Relaxed structures: P63/mmc Tl(0001) on Cmc21 MoP2(111)

10 cells of Tl(0001) on 3 of MoP2(111), with [14-50] along [3-1-2]; the film is strained by +1.0% and −5.0% in the plane and +2.5% along its normal. The learned potential PET-MAD placed the film on the substrate, for up to three pairs of terminations. DFT then relaxed up to 6 Å on each side of the interface, with the rest of the substrate held and the rest of the film rigid, and the same atoms of each slab alone.

The interface (Mo30P60Tl50), relaxed in r2SCAN+rVV10:
140
Lattice="6.6669 5.8416 0 -10.7629 5.8416 0 0 0 40.32" pbc="T T F"
P -7.749 6.867 7.37
P -1.939 6.867 7.37
P 3.871 6.867 7.37
Mo -2.682 3.263 7.927
Mo 3.128 3.263 7.927
Mo -1.825 9.105 7.927
P -6.39 4.483 8.206
P -0.58 4.483 8.206
P -5.533 10.325 8.206
P -9.269 5.564 8.266
P -3.459 5.564 8.266
P 2.351 5.564 8.266
Mo -0.713 0.909 8.61
P -4.972 2.858 8.649
P 0.838 2.858 8.649
Mo -5.666 6.75 8.61
Mo 0.144 6.75 8.61
P -4.115 8.7 8.649
P -2.058 2.503 9.989
P -7.011 8.344 9.989
P -1.201 8.344 9.989
Mo -7.683 4.959 10.317
Mo -1.873 4.959 10.317
Mo 3.937 4.959 10.317
P -5.488 5.981 10.847
P 0.322 5.981 10.847
P 6.132 5.981 10.847
Mo 0.143 2.531 11.119
P -8.433 7.173 11.104
P -2.623 7.173 11.104
P 3.187 7.173 11.104
Mo -4.81 8.372 11.119
Mo 1 8.372 11.119
P -4.078 4.42 11.324
P 1.732 4.42 11.324
P -3.221 10.261 11.324
P -6.984 4.088 12.518
P -1.174 4.088 12.518
P 4.636 4.088 12.518
Mo -6.815 6.542 12.888
Mo -1.005 6.542 12.888
Mo 4.805 6.542 12.888
P 0.317 1.738 13.456
P -4.636 7.58 13.456
P 1.174 7.58 13.456
P -2.587 2.952 13.676
P 3.223 2.952 13.676
Mo -4.805 4.115 13.701
Mo 1.005 4.115 13.701
P -1.73 8.794 13.676
Mo -3.948 9.957 13.701
P -9.033 6.029 13.933
P -3.223 6.029 13.933
P 2.587 6.029 13.933
P -6.134 5.674 15.11
P -0.324 5.677 15.105
P 5.485 5.673 15.108
Mo -0.998 2.266 15.479
Mo -5.958 8.105 15.483
Mo -0.145 8.108 15.48
P -4.637 3.312 16.037
P 1.169 3.316 16.038
P -3.792 9.155 16.042
P -7.554 4.511 16.258
P -1.734 4.515 16.262
P 4.065 4.512 16.256
Mo -9.784 5.667 16.299
Mo -3.968 5.674 16.299
Mo 1.838 5.675 16.298
P -8.184 7.581 16.508
P -2.37 7.59 16.503
P 3.446 7.582 16.497
P -0.275 1.458 17.808
P -5.221 7.306 17.82
P 0.579 7.299 17.802
Mo -5.968 3.868 18.024
Mo -0.164 3.863 18.032
Mo -5.137 9.711 18.033
P -3.806 4.93 18.674
P 1.988 4.956 18.703
P -6.783 6.065 18.701
P -0.977 6.075 18.727
P 4.832 6.089 18.731
P -2.95 10.739 18.683
Mo -8.836 7.22 18.796
Mo -3.027 7.252 18.792
Mo 2.777 7.261 18.778
P -2.358 3.342 19.005
P 3.414 3.339 18.99
P -1.495 9.174 19.026
Tl -5.408 3.146 21.009
Tl -5.39 8.998 21.143
Tl 0.008 0.261 21.193
Tl 1.359 3.162 21.22
Tl -0.293 6.116 21.446
Tl 3.157 6.028 21.546
Tl -3.852 6.099 21.51
Tl -7.254 6.261 21.563
Tl -2.044 3.128 21.719
Tl -2.146 8.942 21.699
Tl 3.739 4.151 24.027
Tl -6.697 4.169 24.063
Tl 0.278 4.191 24.237
Tl -1.387 1.285 24.3
Tl -3.367 4.321 24.334
Tl -8.711 7.158 24.33
Tl -5.227 7.203 24.342
Tl 1.79 7.177 24.329
Tl -3.601 10.103 24.285
Tl -1.662 7.108 24.376
Tl 0.397 0.478 27.091
Tl -4.984 3.399 27.091
Tl -1.498 3.399 27.091
Tl 1.988 3.399 27.091
Tl -6.88 6.32 27.091
Tl -3.394 6.32 27.091
Tl 0.092 6.32 27.091
Tl 3.578 6.32 27.091
Tl -5.289 9.24 27.091
Tl -1.803 9.24 27.091
Tl -1.183 1.316 29.934
Tl -6.565 4.237 29.934
Tl -3.079 4.237 29.934
Tl 0.407 4.237 29.934
Tl 3.893 4.237 29.934
Tl -8.46 7.157 29.934
Tl -4.974 7.157 29.934
Tl -1.488 7.157 29.934
Tl 1.998 7.157 29.934
Tl -3.384 10.078 29.934
Tl 0.432 0.47 32.794
Tl -4.949 3.391 32.794
Tl -1.463 3.391 32.794
Tl 2.023 3.391 32.794
Tl -6.844 6.312 32.794
Tl -3.358 6.312 32.794
Tl 0.128 6.312 32.794
Tl 3.614 6.312 32.794
Tl -5.254 9.232 32.794
Tl -1.768 9.232 32.794

The strained slab of P63/mmc Tl(0001) alone (Tl50), relaxed in r2SCAN+rVV10:
50
Lattice="6.6669 5.8416 0 -10.7629 5.8416 0 0 0 25.6" pbc="T T F"
Tl 0.417 0.61 7.237
Tl -4.966 3.533 7.233
Tl -1.477 3.532 7.234
Tl 2.008 3.532 7.23
Tl -6.862 6.451 7.231
Tl -3.373 6.45 7.228
Tl 0.113 6.453 7.231
Tl 3.599 6.454 7.236
Tl -5.271 9.372 7.233
Tl -1.787 9.373 7.235
Tl -1.43 1.588 10.044
Tl -6.814 4.507 10.042
Tl -3.327 4.506 10.041
Tl 0.161 4.508 10.041
Tl 3.646 4.508 10.042
Tl -8.706 7.429 10.042
Tl -5.22 7.426 10.04
Tl -1.736 7.426 10.041
Tl 1.75 7.429 10.042
Tl -3.632 10.349 10.044
Tl 0.381 0.745 12.806
Tl -5.001 3.666 12.806
Tl -1.515 3.666 12.806
Tl 1.971 3.666 12.806
Tl -6.896 6.587 12.806
Tl -3.41 6.587 12.806
Tl 0.076 6.587 12.806
Tl 3.562 6.587 12.806
Tl -5.306 9.508 12.806
Tl -1.82 9.508 12.806
Tl -1.2 1.583 15.649
Tl -6.581 4.504 15.649
Tl -3.095 4.504 15.649
Tl 0.391 4.504 15.649
Tl 3.876 4.504 15.649
Tl -8.477 7.425 15.649
Tl -4.991 7.425 15.649
Tl -1.505 7.425 15.649
Tl 1.981 7.425 15.649
Tl -3.4 10.345 15.649
Tl 0.416 0.737 18.509
Tl -4.966 3.658 18.509
Tl -1.48 3.658 18.509
Tl 2.006 3.658 18.509
Tl -6.861 6.579 18.509
Tl -3.375 6.579 18.509
Tl 0.111 6.579 18.509
Tl 3.597 6.579 18.509
Tl -5.271 9.499 18.509
Tl -1.785 9.499 18.509
